Relaxed surfaces of Sc2N (R-3m)

Miller indices refer to the conventional cell with roughly a = 3.2 Å, c = 16.0 Å. A slab's termination, or an adsorbate's site, needn't be the most stable one. Unless it was free, the lattice is the bulk crystal's, which may come from another functional.

A (10-14) slab (7 N and 14 Sc atoms), relaxed in r2SCAN:
21
Lattice="3.2197 0 0 0 6.5014 0 0 0 28.7563" pbc="T T F"
Sc 0 3.424 7.513
N 1.61 4.86 7.553
Sc 0 6.394 7.641
Sc 1.61 1.508 9.84
Sc 1.61 4.946 9.779
N 0 6.492 9.807
Sc 0 0.068 12.03
N 1.61 1.595 12.088
Sc 0 3.118 12.163
Sc 1.61 1.656 14.312
N 0 3.189 14.378
Sc 1.61 4.722 14.444
Sc 0 3.26 16.593
N 1.61 4.783 16.669
Sc 0 6.31 16.726
Sc 1.61 4.87 18.916
N 0 6.388 18.949
Sc 1.61 1.432 18.977
Sc 0 6.485 21.115
N 1.61 1.518 21.203
Sc 0 2.954 21.243

A (0001) slab (3 N and 6 Sc atoms), relaxed in r2SCAN:
9
Lattice="3.2197 0 0 -1.6098 2.7883 0 0 0 28.0036" pbc="T T F"
Sc 0 0 7.422
N 0 1.859 8.692
Sc 1.61 0.929 9.867
Sc 0 1.859 12.781
N 1.61 0.929 14.002
Sc 0 0 15.222
Sc 1.61 0.929 18.137
N 0 0 19.312
Sc 0 1.859 20.582

A (10-11) slab (6 N and 12 Sc atoms), relaxed in r2SCAN:
18
Lattice="3.2197 0 0 -1.6098 5.4139 0 0 0 30.0477" pbc="T T F"
Sc 0 4.13 7.519
N 1.61 5.374 8.182
Sc 1.61 1.348 8.818
Sc 1.61 4.511 10.206
N 1.61 0.491 10.905
Sc 0 1.83 11.601
Sc 0 5.01 12.95
N 0 0.958 13.647
Sc 1.61 2.319 14.36
Sc 0 0.074 15.688
N 1.61 1.435 16.401
Sc 0 2.797 17.098
Sc 1.61 0.563 18.447
N 0 1.902 19.143
Sc 1.61 3.296 19.841
Sc 0 1.045 21.23
N 1.61 2.433 21.865
Sc 0 3.677 22.528

A (1 0 -1 10) slab (10 N and 20 Sc atoms), relaxed in r2SCAN:
30
Lattice="3.2197 0 0 0 10.716 0 0 0 28.5783" pbc="T T F"
Sc 0 5.85 7.55
N 1.61 4.421 8.156
Sc 0 3.1 8.687
Sc 1.61 8.296 8.778
N 0 6.902 9.446
Sc 1.61 5.505 10.089
Sc 0 0.073 10.22
N 1.61 9.358 10.782
Sc 0 7.959 11.377
Sc 1.61 2.448 11.61
N 0 1.031 12.216
Sc 1.61 10.339 12.787
Sc 0 4.873 13.011
N 1.61 3.454 13.602
Sc 0 2.041 14.197
Sc 1.61 7.299 14.381
N 0 5.886 14.976
Sc 1.61 4.467 15.568
Sc 0 9.716 15.792
N 1.61 8.309 16.362
Sc 0 6.892 16.968
Sc 1.61 1.381 17.201
N 0 10.698 17.796
Sc 1.61 9.267 18.358
Sc 0 3.835 18.49
N 1.61 2.438 19.133
Sc 0 1.043 19.8
Sc 1.61 6.24 19.891
N 0 4.919 20.423
Sc 1.61 3.49 21.028

A (10-17) slab (9 N and 18 Sc atoms), relaxed in r2SCAN:
27
Lattice="3.2197 0 0 -1.6098 8.4128 0 0 0 29.7477" pbc="T T F"
Sc 0 7.477 7.524
N 1.61 5.968 7.871
Sc 0 4.574 8.197
Sc 0 1.277 9.187
N 0 8.204 9.568
Sc 1.61 6.703 9.968
Sc 1.61 3.431 10.972
N 0 1.935 11.334
Sc 1.61 0.46 11.683
Sc 0 5.591 12.761
N 1.61 4.098 13.103
Sc 0 2.607 13.453
Sc 1.61 7.749 14.518
N 0 6.256 14.874
Sc 1.61 4.764 15.23
Sc 1.61 1.493 16.295
N 0 0.002 16.645
Sc 0 6.922 16.986
Sc 0 3.64 18.065
N 1.61 2.165 18.414
Sc 0 0.669 18.775
Sc 1.61 5.81 19.78
N 0 4.309 20.18
Sc 1.61 2.823 20.56
Sc 0 7.939 21.551
N 1.61 6.545 21.877
Sc 0 5.036 22.223

A (21-34) slab (20 N and 40 Sc atoms), relaxed in r2SCAN:
60
Lattice="9.1506 0 0 -4.4438 10.269 0 0 0 25.1498" pbc="T T F"
Sc 2.109 6.908 7.492
N 0.048 6.905 7.648
Sc -2.002 7.048 7.558
Sc -2.468 10.115 8.37
Sc 7.132 0.057 8.464
Sc 4.497 4.994 8.5
N 2.343 5.102 8.538
Sc 0.126 5.078 8.679
N 4.686 10.126 8.678
N -2.191 8.199 9.39
Sc 6.773 3.059 9.538
Sc 0.043 8.092 9.459
Sc 2.428 3.181 9.603
N 4.634 3.179 9.585
Sc 4.719 8.207 9.561
N 6.891 1.053 10.415
Sc -0.024 0.942 10.512
Sc 4.655 1.156 10.499
Sc -2.156 6.241 10.547
Sc 2.316 6.075 10.552
N 0.089 6.155 10.566
Sc -2.213 9.157 11.502
N 2.368 4.113 11.576
Sc 4.584 4.052 11.572
Sc 0.14 4.193 11.594
N 4.705 9.246 11.574
Sc 2.465 9.362 11.578
Sc 6.832 1.981 12.513
Sc 0.017 7.133 12.53
N 4.624 2.062 12.567
Sc 2.424 2.155 12.62
N -2.183 7.227 12.582
Sc 4.76 7.308 12.637
N 6.887 0.043 13.576
Sc 4.654 0.132 13.647
Sc 2.301 5.096 13.555
Sc -2.143 5.237 13.578
N 0.073 5.175 13.574
Sc 4.683 10.195 13.572
Sc 4.597 3.048 14.602
N 2.352 3.134 14.584
Sc 0.125 3.213 14.598
Sc 2.465 8.346 14.638
Sc -2.214 8.132 14.65
N 4.701 8.236 14.735
Sc 0.013 6.108 15.547
Sc 6.872 1.081 15.589
N -2.193 6.11 15.565
Sc 4.819 6.23 15.612
Sc 2.398 1.196 15.691
N 4.632 1.09 15.76
Sc 2.315 4.211 16.47
N 2.462 9.432 16.471
N 0.098 4.187 16.612
Sc 7.095 4.294 16.65
Sc 4.46 9.231 16.686
Sc 0.465 9.442 16.78
N 2.393 2.383 17.502
Sc 4.443 2.24 17.592
Sc 0.332 2.381 17.658

A (0 1 -1 11) slab (10 N and 20 Sc atoms), relaxed in r2SCAN:
30
Lattice="3.2197 0 0 1.6098 11.5315 0 0 0 29.527" pbc="T T F"
Sc 3.22 1.778 7.54
Sc 3.22 10.902 8.692
N 1.61 1.585 8.884
Sc 1.61 8.451 10.014
N 1.61 10.699 10.252
Sc 3.22 1.406 10.412
Sc 3.22 5.961 11.289
N 3.22 8.228 11.545
Sc 3.22 10.446 11.714
Sc 1.61 3.526 12.651
N 1.61 5.745 12.832
Sc 1.61 7.945 13.021
Sc 3.22 1.08 13.865
N 3.22 3.296 14.166
Sc 3.22 5.505 14.346
Sc 3.22 10.126 15.181
N 1.61 0.803 15.361
Sc 1.61 3.019 15.662
Sc 1.61 7.686 16.506
N 1.61 9.885 16.695
Sc 3.22 0.573 16.876
Sc 3.22 5.185 17.813
N 3.22 7.403 17.982
Sc 3.22 9.669 18.238
Sc 1.61 2.693 19.115
N 1.61 4.931 19.275
Sc 1.61 7.179 19.513
N 3.22 2.514 20.643
Sc 3.22 4.728 20.835
Sc 1.61 2.321 21.987

A (31-42) slab (14 N and 28 Sc atoms), relaxed in r2SCAN:
42
Lattice="5.6482 0 0 1.9775 11.0131 0 0 0 25.6987" pbc="T T F"
Sc 4.173 1.343 7.491
N 0.072 0.164 8.064
Sc 3.676 9.941 8.208
Sc 3.089 4.281 8.255
N 4.737 2.987 8.655
Sc 2.108 7.221 8.979
Sc 0.935 1.796 9.087
N 3.767 5.928 9.392
Sc 5.574 4.698 9.764
Sc 6.806 10.295 9.785
N 2.917 8.974 10.05
Sc 4.654 7.649 10.487
Sc 3.9 2.235 10.563
N 5.686 0.959 10.978
Sc 2.924 5.22 11.276
Sc 3.775 10.64 11.338
N 4.731 3.931 11.694
Sc 2.049 8.222 12.043
Sc 0.854 2.643 12.112
N 3.8 6.929 12.45
Sc 5.542 5.635 12.832
Sc 4.837 0.178 12.866
N 2.908 9.897 13.249
Sc 3.877 3.17 13.587
Sc 4.659 8.604 13.656
N 5.647 1.881 14.005
Sc 1.807 0.593 14.422
Sc 2.933 6.185 14.361
N 4.693 4.854 14.72
Sc 0.83 3.577 15.136
Sc 2.054 9.176 15.212
N 3.791 7.851 15.649
Sc 4.805 1.114 15.934
Sc 5.55 6.53 15.913
N 2.941 10.897 16.307
Sc 3.796 4.016 16.612
Sc 4.6 9.604 16.72
N 5.641 2.825 17.044
Sc 1.641 1.531 17.444
Sc 3.032 6.885 17.491
N 4.658 5.648 17.635
Sc 6.206 4.469 18.208

A (10-10) slab (17 N and 34 Sc atoms), relaxed in r2SCAN:
51
Lattice="3.2197 0 0 0 16.0006 0 0 0 31.63" pbc="T T F"
Sc 0 3.568 8.017
N 1.61 4.818 8.544
Sc 1.61 9.197 8.469
Sc 0 6.214 9.284
N 0 10.359 9.262
Sc 0 14.621 9.374
Sc 1.61 11.668 10.079
N 1.61 15.708 10.248
Sc 1.61 3.93 10.555
Sc 0 1.046 11.035
Sc 0 9.268 11.161
N 0 5.244 11.322
N 1.61 10.562 12.03
Sc 1.61 14.647 12.136
Sc 1.61 6.466 12.156
Sc 0 11.791 12.903
N 0 15.927 13.006
Sc 0 4.055 13.198
Sc 1.61 1.169 13.887
Sc 1.61 9.389 13.92
N 1.61 5.31 14.07
N 0 10.638 14.794
Sc 0 14.765 14.916
Sc 0 6.54 14.953
Sc 1.61 11.882 15.699
N 1.61 0 15.815
Sc 1.61 4.118 15.931
Sc 0 1.236 16.714
Sc 0 9.461 16.677
N 0 5.363 16.836
N 1.61 10.69 17.561
Sc 1.61 6.611 17.71
Sc 1.61 14.832 17.743
Sc 0 11.946 18.432
N 0 0.073 18.624
Sc 0 4.21 18.727
Sc 1.61 1.353 19.494
Sc 1.61 9.534 19.474
N 1.61 5.439 19.6
N 0 10.756 20.308
Sc 0 6.733 20.469
Sc 0 14.954 20.595
Sc 1.61 12.07 21.075
N 1.61 0.292 21.382
Sc 1.61 4.332 21.551
Sc 0 1.38 22.256
Sc 0 9.787 22.346
N 0 5.641 22.368
N 1.61 11.182 23.086
Sc 1.61 6.804 23.161
Sc 0 12.432 23.613

A (13-41) slab (14 N and 28 Sc atoms), relaxed in r2SCAN:
42
Lattice="7.255 0 0 -0.6038 8.5442 0 0 0 26.0893" pbc="T T F"
Sc 3.093 2.799 7.619
N 4.989 2.361 8.24
Sc 0.923 5.057 8.297
Sc 7.014 1.952 8.488
N 2.914 4.502 8.83
Sc 6.087 7.296 9.02
Sc 5.014 4.117 9.42
N 0.793 6.729 9.594
Sc 4.458 1.086 9.831
Sc 2.881 6.289 10.128
N 6.593 0.587 10.234
Sc 2.284 3.303 10.578
Sc 1.389 0.029 10.854
N 4.42 2.839 11.169
Sc 0.139 5.59 11.333
Sc 6.507 2.309 11.692
N 2.253 5.105 11.896
Sc 5.279 7.887 12.055
Sc 4.335 4.601 12.464
N 0.11 7.396 12.647
Sc 3.75 1.611 12.885
Sc 2.187 6.883 13.205
N 5.827 1.097 13.442
Sc 1.602 3.893 13.625
Sc 0.658 0.606 14.035
N 3.684 3.389 14.193
Sc 6.685 6.185 14.397
Sc 5.797 2.904 14.756
N 1.517 5.655 14.921
Sc 4.548 8.464 15.235
Sc 3.653 5.191 15.512
N 6.599 7.907 15.856
Sc 3.056 2.205 15.961
Sc 1.479 7.408 16.258
N 5.143 1.765 16.495
Sc 0.923 4.377 16.669
Sc 7.105 1.197 17.069
N 3.023 3.992 17.259
Sc 6.178 6.542 17.602
Sc 5.014 3.437 17.792
N 0.947 6.133 17.849
Sc 2.844 5.695 18.47

A (21-31) slab (10 N and 20 Sc atoms), relaxed in r2SCAN:
30
Lattice="5.6482 0 0 -2.753 8.0614 0 0 0 24.9055" pbc="T T F"
Sc 4.133 1.333 7.489
N 0.042 0.117 7.936
Sc -1.079 6.946 7.941
Sc 3.048 4.174 8.483
N -0.944 2.855 8.809
Sc 0.904 1.637 9.114
Sc 2.059 7.145 9.575
N -1.821 5.812 9.713
Sc -0.075 4.484 10.049
Sc 3.875 1.982 10.634
N 0.017 0.653 10.913
Sc -0.971 7.344 11.136
Sc 2.966 4.869 11.628
N -0.916 3.555 11.93
Sc 0.833 2.233 12.211
Sc 2.062 7.757 12.694
N -1.837 6.436 12.976
Sc -0.071 5.121 13.277
Sc 3.866 2.646 13.77
N -0.017 1.276 13.993
Sc -0.98 8.008 14.271
Sc 2.97 5.506 14.856
N -0.932 4.178 15.193
Sc 0.837 2.845 15.331
Sc 4.744 0.292 15.792
N -1.809 7.135 16.096
Sc -0.153 5.816 16.423
N -0.042 1.812 16.97
Sc 3.974 3.044 16.964
Sc 1.515 0.596 17.417

A (10-10) slab (22 N and 44 Sc atoms), relaxed in r2SCAN:
66
Lattice="6.4394 0 0 0 16.0006 0 0 0 25.1239" pbc="T T F"
Sc 0 4.275 7.523
Sc 3.219 4.298 7.512
N 3.223 0.227 7.681
Sc 1.655 1.325 8.187
Sc 4.79 1.326 8.189
N 1.61 5.388 8.407
N 4.828 5.387 8.407
Sc 1.607 9.583 8.57
Sc 4.826 9.586 8.564
Sc 0.001 14.884 9.22
Sc 3.223 14.907 9.163
Sc 3.219 6.629 9.296
Sc 6.438 6.628 9.291
N 3.219 10.687 9.46
N 6.433 10.695 9.457
N 1.604 0.086 10.118
N 4.843 0.087 10.118
Sc 1.611 4.158 10.222
Sc 4.827 4.157 10.222
Sc 1.607 11.91 10.361
Sc 4.827 11.913 10.361
Sc 0.004 1.274 11.033
Sc 3.223 1.258 11.071
N 0 5.385 11.179
N 3.219 5.387 11.181
Sc 3.214 9.447 11.285
Sc 6.439 9.446 11.282
Sc 1.605 14.79 11.948
Sc 4.84 14.79 11.947
Sc 1.609 6.561 12.117
Sc 4.83 6.561 12.117
N 1.607 10.668 12.238
N 4.826 10.666 12.236
N 0.003 -0.001 12.886
N 3.223 0.001 12.888
Sc 0.001 4.106 13.007
Sc 3.219 4.106 13.007
Sc 0.005 11.877 13.176
Sc 3.209 11.878 13.177
Sc 1.611 1.221 13.842
Sc 4.836 1.22 13.838
N 1.61 5.282 13.944
N 4.83 5.28 13.943
Sc 1.606 9.393 14.091
Sc 4.827 9.409 14.053
Sc 0.003 14.758 14.763
Sc 3.223 14.754 14.763
Sc 3.222 6.51 14.902
Sc 6.438 6.509 14.902
N 0.006 10.581 15.006
N 3.207 10.58 15.006
N 1.616 15.972 15.667
N 4.831 15.98 15.664
Sc 1.611 4.039 15.833
Sc 4.83 4.038 15.828
Sc 1.608 11.784 15.904
Sc 4.827 11.76 15.961
Sc 0.003 1.084 16.554
Sc 3.223 1.081 16.56
N 0 5.28 16.717
N 3.222 5.28 16.717
Sc 3.259 9.341 16.935
Sc 6.394 9.342 16.937
N 4.826 10.44 17.443
Sc 1.61 6.392 17.601
Sc 4.83 6.369 17.612

A (01-18) slab (10 N and 20 Sc atoms), relaxed in r2SCAN:
30
Lattice="3.2197 0 0 0 9.1506 0 0 0 32.5902" pbc="T T F"
Sc 0 2.293 7.557
N 1.61 2.279 8.91
Sc 1.61 0.057 9.032
Sc 0 2.315 10.45
N 0 0.078 10.598
Sc 0 6.941 10.674
Sc 1.61 0.03 12.08
N 1.61 6.957 12.223
Sc 1.61 4.728 12.366
Sc 0 6.929 13.753
Sc 0 2.48 13.94
N 0 4.715 13.899
Sc 1.61 4.658 15.409
N 1.61 2.438 15.484
Sc 1.61 0.225 15.57
Sc 0 2.392 17.021
N 0 0.179 17.107
Sc 0 7.109 17.181
Sc 1.61 0.137 18.651
N 1.61 7.053 18.692
Sc 1.61 4.838 18.837
Sc 0 7.039 20.225
N 0 4.81 20.368
Sc 0 2.586 20.511
Sc 1.61 4.826 21.917
N 1.61 2.538 21.992
Sc 1.61 0.301 22.14
Sc 0 2.56 23.558
N 0 0.338 23.68
Sc 1.61 0.323 25.033

A (12-32) slab (10 N and 20 Sc atoms), relaxed in r2SCAN:
30
Lattice="6.5014 0 0 -1.7179 7.0486 0 0 0 25.3186" pbc="T T F"
Sc 3.151 2.377 7.612
N 3.186 4.34 8.173
Sc 3.145 6.414 8.385
Sc -0.156 6.832 8.502
N 1.713 1.84 9.034
Sc 1.65 3.981 9.566
Sc 4.723 4.152 9.607
N 4.757 6.35 9.941
Sc 0.075 1.43 10.496
Sc 3.173 1.526 10.618
N 3.187 3.736 11.144
Sc 3.27 5.915 11.597
Sc -0.179 6.011 11.612
N 1.584 1.118 12.131
Sc 1.649 3.271 12.639
Sc 4.729 3.431 12.68
N 4.794 5.584 13.187
Sc 0.056 0.691 13.706
Sc 3.108 0.787 13.722
N 3.191 2.966 14.175
Sc 3.205 5.176 14.701
Sc -0.199 5.272 14.823
N 1.621 0.352 15.378
Sc 1.655 2.55 15.712
Sc 4.728 2.721 15.753
N 4.664 4.862 16.285
Sc -1.685 6.918 16.817
Sc 3.233 0.288 16.934
N 3.191 2.362 17.145
Sc 3.227 4.325 17.707

A (10-11) slab (12 N and 24 Sc atoms), relaxed in r2SCAN:
36
Lattice="3.2197 0 0 -1.6098 16.2417 0 0 0 27.2217" pbc="T T F"
Sc 0 2.609 8.548
Sc 1.61 13.433 8.759
Sc 1.61 8.001 8.943
N 1.61 3.785 9.23
N 0 14.591 9.446
N 0 9.167 9.688
Sc 0 5.105 10.008
Sc 1.61 15.943 10.231
Sc 1.61 10.538 10.44
Sc 1.61 2.735 11.205
Sc 0 13.563 11.428
Sc 0 8.185 11.649
N 0 4.099 12.015
N 1.61 14.903 12.231
N 1.61 9.484 12.448
Sc 1.61 5.363 12.797
Sc 0 16.199 13.01
Sc 0 10.802 13.233
Sc 0 3.046 13.988
Sc 1.61 13.891 14.212
Sc 1.61 8.485 14.425
N 1.61 4.364 14.774
N 0 15.187 14.99
N 0 9.749 15.207
Sc 0 5.663 15.572
Sc 0 0.286 15.794
Sc 1.61 11.113 16.017
Sc 1.61 3.31 16.782
Sc 0 14.147 16.99
Sc 0 8.743 17.213
N 0 4.681 17.534
N 1.61 15.498 17.776
N 1.61 10.063 17.992
Sc 1.61 5.847 18.279
Sc 1.61 0.415 18.463
Sc 0 11.239 18.674

A (10-11) slab (18 N and 36 Sc atoms), relaxed in r2SCAN:
54
Lattice="3.2197 0 0 -1.6098 16.2417 0 0 0 32.7156" pbc="T T F"
Sc 0 1.823 8.54
Sc 1.61 12.644 8.718
Sc 1.61 7.198 8.892
N 1.61 2.999 9.227
N 0 13.803 9.408
N 0 8.369 9.633
Sc 0 4.319 10.001
Sc 1.61 15.151 10.193
Sc 1.61 9.739 10.378
Sc 1.61 1.951 11.203
Sc 0 12.773 11.39
Sc 0 7.394 11.6
N 0 3.319 12.01
N 1.61 14.12 12.194
N 1.61 8.698 12.39
Sc 1.61 4.585 12.795
Sc 0 15.416 12.972
Sc 0 10.021 13.17
Sc 0 2.268 13.978
Sc 1.61 13.104 14.166
Sc 1.61 7.704 14.37
N 1.61 3.599 14.779
N 0 14.418 14.964
N 0 8.996 15.156
Sc 0 4.887 15.58
Sc 1.61 15.73 15.767
Sc 1.61 10.332 15.959
Sc 1.61 2.559 16.756
Sc 0 13.403 16.948
Sc 0 8.004 17.136
N 0 3.895 17.56
N 1.61 14.715 17.752
N 1.61 9.292 17.937
Sc 1.61 5.187 18.346
Sc 0 16.029 18.55
Sc 0 10.623 18.738
Sc 0 2.87 19.545
Sc 1.61 13.716 19.743
Sc 1.61 8.306 19.921
N 1.61 4.193 20.326
N 0 15.013 20.522
N 0 9.572 20.706
Sc 0 5.497 21.115
Sc 0 0.117 21.326
Sc 1.61 10.94 21.513
Sc 1.61 3.152 22.337
Sc 0 13.982 22.523
Sc 0 8.572 22.714
N 0 4.522 23.083
N 1.61 15.33 23.308
N 1.61 9.892 23.489
Sc 1.61 5.692 23.824
Sc 1.61 0.247 23.998
Sc 0 11.068 24.176

A (31-45) slab (14 N and 28 Sc atoms), relaxed in r2SCAN:
42
Lattice="5.6482 0 0 2.753 11.2776 0 0 0 25.1021" pbc="T T F"
Sc 6.942 10.184 7.439
N 2.155 8.366 7.816
Sc 2.831 6.44 7.904
Sc 4.875 2.017 8.212
N 5.641 0.019 8.444
Sc 3.747 9.312 8.773
Sc 5.703 4.966 9.006
N 0.825 2.963 9.196
Sc 1.755 0.968 9.349
Sc 6.696 8.049 9.686
N 1.839 5.982 9.786
Sc 2.656 3.915 10.055
Sc 7.54 11.035 10.471
N 2.783 8.99 10.713
Sc 3.627 6.915 10.877
Sc 5.696 2.752 11.219
N 0.918 0.706 11.423
Sc 4.528 9.941 11.67
Sc 6.655 5.731 11.942
N 1.836 3.7 12.162
Sc 2.662 1.668 12.382
Sc 7.575 8.702 12.72
N 2.753 6.67 12.94
Sc 3.582 4.639 13.16
Sc 5.708 0.429 13.432
N 3.671 9.664 13.679
Sc 4.541 7.618 13.884
Sc 0.962 3.455 14.225
N 1.806 1.38 14.389
Sc 5.449 10.613 14.631
Sc 1.933 6.455 15.047
N 2.75 4.388 15.316
Sc 3.54 2.321 15.416
Sc 2.834 9.402 15.753
N 3.763 7.407 15.906
Sc 4.533 5.404 16.096
Sc 0.842 1.058 16.329
N 4.595 10.351 16.658
Sc 5.362 8.353 16.89
Sc 1.758 3.93 17.199
N 2.433 2.004 17.286
Sc 3.295 0.186 17.663

A (11-23) slab (10 N and 20 Sc atoms), relaxed in r2SCAN:
30
Lattice="5.5767 0 0 -0.9294 5.5712 0 0 0 29.4746" pbc="T T F"
Sc 0.192 3.92 7.52
Sc 4.457 0.581 8.02
N 1.862 4.964 7.992
Sc 2.826 3.417 9.05
N 4.669 4.669 9.232
Sc 1.859 0.235 9.71
Sc -0.007 2.987 10.506
N 1.878 4.184 10.908
Sc 3.746 5.345 11.215
Sc 2.797 2.546 12.079
N 4.654 3.711 12.429
Sc 0.928 4.876 12.763
Sc -0.003 2.079 13.609
N 1.858 3.247 13.968
Sc 3.722 4.414 14.316
Sc 2.784 1.611 15.159
N 4.648 2.778 15.506
Sc 0.933 3.947 15.866
Sc 0.001 1.149 16.711
N 1.852 2.314 17.046
Sc 3.709 3.48 17.395
Sc 2.76 0.68 18.26
N 4.628 1.842 18.567
Sc 0.936 3.038 18.969
Sc 0 0.22 19.765
N 1.838 1.356 20.242
Sc 3.68 2.609 20.425
N 4.645 1.061 21.482
Sc 2.049 5.444 21.454
Sc 0.738 2.106 21.955

A (22-43) slab (13 N and 26 Sc atoms), relaxed in r2SCAN:
39
Lattice="5.5767 0 0 0.9294 10.7878 0 0 0 24.8145" pbc="T T F"
Sc 5.803 4 7.533
Sc 3.585 6.242 7.697
N 1.903 5.108 7.831
Sc 2.015 9.386 8.247
Sc 4.435 0.833 8.492
N 3.691 10.462 8.646
Sc 2.843 3.739 9.13
N 4.693 5.003 9.125
Sc 0.974 6.213 9.4
Sc 4.66 9.042 9.86
N 0.921 10.305 9.915
Sc 1.827 0.718 10.222
Sc 5.581 3.549 10.618
N 1.893 4.787 10.842
Sc 3.764 5.988 10.972
Sc 1.846 8.852 11.439
N 3.721 10.058 11.628
Sc 4.655 0.48 11.77
Sc 2.798 3.355 12.256
N 4.647 4.553 12.407
Sc 0.919 5.752 12.558
Sc 4.64 8.626 13.044
N 0.927 9.836 13.187
Sc 1.871 0.254 13.376
Sc 5.53 3.119 13.842
N 1.825 4.319 13.972
Sc 3.713 5.557 14.196
Sc 1.891 8.388 14.593
N 3.726 9.589 14.899
Sc 4.634 0.064 14.955
Sc 2.744 2.893 15.415
N 4.601 4.103 15.689
Sc 0.874 5.367 15.684
N 0.956 9.432 16.169
Sc 4.86 8.273 16.323
Sc 2.632 10.508 16.568
N 1.814 3.998 16.984
Sc 5.709 2.865 17.118
Sc 3.492 5.106 17.282

A (11-20) slab (10 N and 20 Sc atoms), relaxed in r2SCAN:
30
Lattice="5.5767 0 0 1.8589 5.3335 0 0 0 29.3886" pbc="T T F"
Sc 1.687 1.102 7.409
Sc 5.748 4.231 7.409
N 0 0 7.665
N 2.788 0 8.968
Sc 4.639 1.249 9.088
Sc 2.797 4.085 9.088
N 0 0 10.688
Sc 1.875 1.218 10.657
Sc 5.56 4.115 10.657
N 2.788 0 12.279
Sc 4.646 1.219 12.273
Sc 2.789 4.115 12.273
N 0 0 13.892
Sc 1.861 1.218 13.887
Sc 5.575 4.115 13.887
N 2.788 0 15.497
Sc 4.649 1.218 15.502
Sc 2.786 4.115 15.502
N 0 0 17.11
Sc 1.858 1.219 17.116
Sc 5.577 4.115 17.116
N 2.788 0 18.7
Sc 4.664 1.218 18.732
Sc 2.772 4.115 18.732
Sc 1.851 1.249 20.301
Sc 5.585 4.085 20.301
N 0 0 20.421
N 2.788 0 21.723
Sc 4.476 1.102 21.98
Sc 2.96 4.231 21.98

A (1 1 -2 12) slab (10 N and 20 Sc atoms), relaxed in r2SCAN:
30
Lattice="5.5767 0 0 1.8589 8.3613 0 0 0 24.3192" pbc="T T F"
Sc 5.908 7.512 7.449
Sc 1.949 3.701 7.695
N 6.754 5.688 7.762
Sc 2.939 6.347 8.622
Sc 4.612 2.301 8.69
N 3.681 4.313 8.687
N 0.925 3.092 9.494
Sc 5.564 5.114 9.475
Sc 1.881 1.049 9.573
N 3.739 1.841 10.619
Sc 2.777 3.839 10.599
Sc 6.523 8.191 10.69
Sc 5.614 2.61 11.546
N 0.936 0.599 11.648
Sc 3.717 6.957 11.776
Sc 2.789 1.375 12.543
N 5.57 7.733 12.671
Sc 6.469 5.722 12.773
Sc 5.56 0.141 13.629
Sc 3.729 4.493 13.721
N 2.767 6.491 13.7
Sc 4.626 7.283 14.746
Sc 0.942 3.218 14.844
N 5.581 5.24 14.825
N 2.825 4.019 15.633
Sc 1.894 6.031 15.629
Sc 3.567 1.985 15.698
N 5.329 2.644 16.557
Sc 4.557 4.631 16.624
Sc 0.598 0.82 16.871

A (21-34) slab (10 N and 20 Sc atoms), relaxed in r2SCAN:
30
Lattice="5.6482 0 0 1.8354 8.3184 0 0 0 24.1307" pbc="T T F"
Sc 5.96 7.341 7.423
Sc 1.874 3.556 7.54
N 6.812 5.478 7.633
Sc 4.794 1.968 8.492
N 7.413 8.287 8.56
Sc 2.772 6.315 8.662
N 0.9 2.923 9.377
Sc 1.759 0.856 9.472
Sc 5.746 4.989 9.473
Sc 2.693 3.74 10.533
N 1.849 5.84 10.569
Sc 6.628 7.905 10.558
Sc 5.734 2.469 11.499
N 0.921 0.435 11.56
Sc 3.601 6.715 11.624
Sc 6.636 5.358 12.507
Sc 2.667 1.286 12.632
N 1.832 3.319 12.571
Sc 0.06 0.015 13.597
Sc 3.609 4.168 13.573
N 2.74 6.232 13.562
Sc 0.994 2.899 14.659
Sc 4.49 7.083 14.658
N 1.853 0.832 14.754
Sc 1.817 5.757 15.469
Sc 3.607 1.786 15.639
N 2.824 3.785 15.571
N 3.425 6.595 16.498
Sc 0.879 0.198 16.591
Sc 4.276 4.732 16.708

A (1 1 -2 12) slab (10 N and 20 Sc atoms), relaxed in r2SCAN:
30
Lattice="5.5767 0 0 1.8589 8.3613 0 0 0 26.0185" pbc="T T F"
Sc 5.767 2.634 7.559
Sc 2.795 1.325 8.508
N 1.872 3.207 8.499
Sc 3.512 4.224 9.187
N 4.668 2.271 9.336
Sc 0.035 0.079 9.458
N 1.876 0.909 10.437
Sc 0.921 2.927 10.389
Sc 4.666 7.234 10.543
Sc 3.755 1.693 11.342
N 6.525 8.027 11.458
Sc 1.872 6.015 11.564
Sc 0.939 0.465 12.38
N 3.722 6.811 12.5
Sc 4.635 4.786 12.581
Sc 5.589 7.583 13.438
N 6.502 5.558 13.519
Sc 1.85 3.543 13.638
Sc 2.775 6.353 14.454
N 3.699 4.342 14.56
Sc 4.61 2.315 14.677
Sc 5.557 5.135 15.476
Sc 1.867 1.08 15.63
N 0.913 3.099 15.582
Sc 2.753 3.928 16.561
N 3.697 1.736 16.682
Sc 6.712 8.145 16.831
N 0.916 0.801 17.519
Sc 5.57 2.683 17.511
Sc 2.598 1.373 18.459
